Relaxed crystal structures

La2Ni2Te5 (P63/mmc), relaxed in r2SCAN+rVV10:
{"group": "P6_3/mmc", "cell": {"a": 4.207, "c": 32.816}, "sites": [["La", "4f", "1/3", "2/3", 0.6792], ["Ni", "2a", 0, 0, 0], ["Ni", "2b", 0, 0, 0.25], ["Te", "2c", "1/3", "2/3", 0.25], ["Te", "4f", "1/3", "2/3", 0.1201], ["Te", "4f", "1/3", "2/3", 0.5355]]}

La2Ni2Te5 (Pbam), relaxed in r2SCAN+rVV10:
{"group": "Pbam", "cell": {"a": 12.955, "b": 8.496, "c": 4.337}, "sites": [["La", "4h", 0.319, 0.0809, 0.5], ["Ni", "4h", 0.9066, 0.0708, 0.5], ["Te", "2c", 0, 0.5, 0], ["Te", "4h", 0.0708, 0.2186, 0.5], ["Te", "4g", 0.3129, 0.3736, 0]]}

La2Ni2Te5 (C2), relaxed in r2SCAN+rVV10:
{"group": "C2", "cell": {"a": 6.518, "b": 6.515, "c": 23.654, "beta": 98.03}, "sites": [["Te", "4c", 0.7908, -0.0008, 0.0503], ["Ni", "4c", 0.1386, 0.8518, 0.0408], ["Te", "4c", 0.3531, 0, 0.1227], ["Ni", "4c", 1.0103, 0.8487, 0.1392], ["La", "4c", 0.1258, 0.2471, 0.2202], ["Te", "4c", 0.13, 0.7573, 0.2478], ["Te", "4c", 0.179, 0.269, 0.359], ["La", "4c", 0.1962, 0.7707, 0.3958], ["Te", "2b", 0, 0.0202, 0.5], ["Te", "2b", 0, 0.5198, 0.5]]}

La2Ni2Te5 (C2), relaxed in r2SCAN+rVV10:
{"group": "C2", "cell": {"a": 6.359, "b": 6.394, "c": 93.976, "beta": 92.06}, "sites": [["Te", "4c", 0.7369, 0.0613, 0.0109], ["Ni", "4c", 0.1193, 0.9372, 0.0119], ["Ni", "4c", 0.0042, 0.3001, 0.0231], ["Te", "4c", 0.2715, 0.0621, 0.0353], ["Ni", "4c", 0.89, 0.9383, 0.0343], ["Te", "4c", 0.7488, 0.0655, 0.0569], ["Ni", "4c", 0.1291, 0.9418, 0.0585], ["Ni", "4c", 0.0191, 0.3028, 0.0688], ["Te", "4c", 0.3003, 0.0698, 0.0814], ["Ni", "4c", 0.8997, 0.9486, 0.0809], ["Ni", "4c", 0.0268, 0.2905, 0.0956], ["Te", "4c", 0.7809, 0.0414, 0.1066], ["Ni", "4c", 0.1576, 0.9169, 0.103], ["La", "4c", 0.057, 0.252, 0.1321], ["Te", "4c", 0.0597, 0.7519, 0.1412], ["Te", "4c", 0.0732, 0.2501, 0.1676], ["La", "4c", 0.0778, 0.7499, 0.1767], ["Te", "4c", 0.8424, 1, 0.2038], ["Te", "4c", 0.3424, 0, 0.2038], ["La", "4c", 0.1067, 0.25, 0.2307], ["Te", "4c", 0.1117, 0.75, 0.2401], ["Te", "4c", 0.1256, 0.2499, 0.2662], ["La", "4c", 0.1306, 0.7499, 0.2756], ["Te", "4c", 0.8949, 0.9999, 0.3025], ["Te", "4c", 0.3949, -0.0001, 0.3025], ["La", "4c", 0.1592, 0.2499, 0.3294], ["Te", "4c", 0.1642, 0.7498, 0.3388], ["Te", "4c", 0.1781, 0.2498, 0.365], ["La", "4c", 0.1831, 0.7498, 0.3743], ["Te", "4c", 0.9474, 0.9998, 0.4013], ["Te", "4c", 0.4474, -0.0002, 0.4013], ["La", "4c", 0.2118, 0.2498, 0.4282], ["Te", "4c", 0.2168, 0.7498, 0.4375], ["Te", "4c", 0.2306, 0.2498, 0.4637], ["La", "4c", 0.2356, 0.7498, 0.4731], ["Te", "2b", 0, -0.0002, 0.5], ["Te", "2b", 0, 0.4998, 0.5]]}

La2Ni2Te5 (C2/m), relaxed in r2SCAN+rVV10:
{"group": "C2/m", "cell": {"a": 19.157, "b": 4.276, "c": 24.22, "beta": 101.9}, "sites": [["La", "4i", 0.0385, 0, 0.2998], ["La", "4i", 0.0677, 0, 0.8819], ["La", "4i", 0.1714, 0, 0.0691], ["La", "4i", 0.2742, 0, 0.2551], ["Ni", "4i", 0.1155, 0, 0.4348], ["Ni", "4i", 0.2237, 0, 0.5184], ["Ni", "4i", 0.3302, 0, 0.5975], ["Ni", "4i", 0.3548, 0, 0.5008], ["Te", "4i", 0.0976, 0, 0.536], ["Te", "4i", 0.1005, 0, 0.1798], ["Te", "4i", 0.1225, 0, 0.665], ["Te", "4i", 0.2301, 0, 0.8477], ["Te", "4i", 0.2443, 0, 0.4157], ["Te", "4i", 0.3313, 0, 0.035], ["Te", "4i", 0.3355, 0, 0.7015], ["Te", "4i", 0.4364, 0, 0.2201], ["Te", "4i", 0.4612, 0, 0.5906], ["Te", "4i", 0.4664, 0, 0.9393]]}
